Relaxed point defects in BiAl2Se4 (P4/nnc)

Each is one defect in a periodic cell, named by the atoms that it adds and removes. Nearby atoms may have rearranged, and its site needn't be the most stable one. Unless it was free, the lattice is the bulk crystal's, which may come from another functional.

One Se vacancy (Al24Bi12Se47), relaxed in r2SCANh:
83
Lattice="7.9032 7.9032 0 -7.9032 0 -12.4792 -7.9032 7.9032 12.4792" pbc="T T T"
Se -8.456 0.894 -10.901
Bi -5.923 2.682 -10.915
Al -5.789 5.637 -9.424
Bi -5.92 2.059 -7.836
Se -8.624 3.296 -7.766
Se 0.707 7.252 -7.813
Se -3.233 8.565 -7.845
Se -4.478 4.623 -7.697
Al -5.957 5.881 -6.267
Al 1.938 5.938 -6.227
Al -1.987 9.842 -6.239
Se -3.299 3.214 -4.653
Se -7.241 4.596 -4.697
Se 0.628 4.621 -4.689
Bi -9.928 5.865 -4.695
Bi -2.031 5.901 -4.685
Se -4.716 7.209 -4.697
Se -8.595 8.517 -4.707
Se -0.702 8.548 -4.656
Se -3.321 11.107 -4.682
Se 3.201 7.158 -4.578
Al -1.996 1.927 -3.099
Al 1.925 5.804 -3.062
Al -5.987 5.906 -3.142
Al -9.869 9.82 -3.136
Al -2.024 9.835 -3.117
Al -5.969 13.765 -3.121
Se -0.731 3.273 -1.559
Se 3.262 4.458 -1.571
Se -4.721 4.568 -1.592
Bi -9.936 5.879 -1.553
Bi -2.104 5.86 -1.552
Se -7.261 7.185 -1.563
Se -11.174 8.567 -1.568
Se -3.325 8.568 -1.562
Se -8.563 11.093 -1.582
Se -0.725 11.112 -1.569
Se -4.679 12.493 -1.554
Se 4.669 8.531 -1.515
Se 0.653 6.984 -1.385
Al -1.979 1.974 0.024
Al -5.975 5.885 -0.007
Al -9.879 9.846 -0.008
Al -2.019 9.836 -0.005
Al -5.905 13.847 0.037
Al 2.082 5.712 0.066
Se -12.572 7.272 1.531
Se -0.723 8.53 1.545
Bi 1.924 9.842 1.515
Se -3.311 3.26 1.559
Se -7.25 4.567 1.554
Se 3.264 7.102 1.564
Se -4.695 7.158 1.559
Se -8.611 8.558 1.572
Bi -5.956 9.901 1.56
Se -3.278 11.145 1.573
Se -11.025 11.294 1.566
Se -7.204 12.544 1.591
Al -1.969 2.017 3.117
Al -5.963 5.864 3.117
Al -2.005 9.82 3.112
Al -9.879 9.863 3.133
Al -5.874 13.886 3.095
Se 0.682 6.982 4.49
Bi 1.941 9.745 4.636
Se -4.715 4.524 4.678
Se -7.239 7.176 4.669
Se -3.284 8.532 4.667
Se -11.198 8.59 4.663
Bi -5.933 9.876 4.695
Se -8.597 11.132 4.704
Se -0.694 11.086 4.663
Se -4.654 12.541 4.699
Al -5.981 5.864 6.234
Al -9.902 9.842 6.249
Al -1.993 9.814 6.226
Se -4.686 7.148 7.796
Se -8.61 8.546 7.811
Se -3.278 11.106 7.799
Se 0.638 12.49 7.8
Bi -2.015 13.793 7.809
Se -7.253 7.173 10.911
Bi -1.919 13.764 10.943
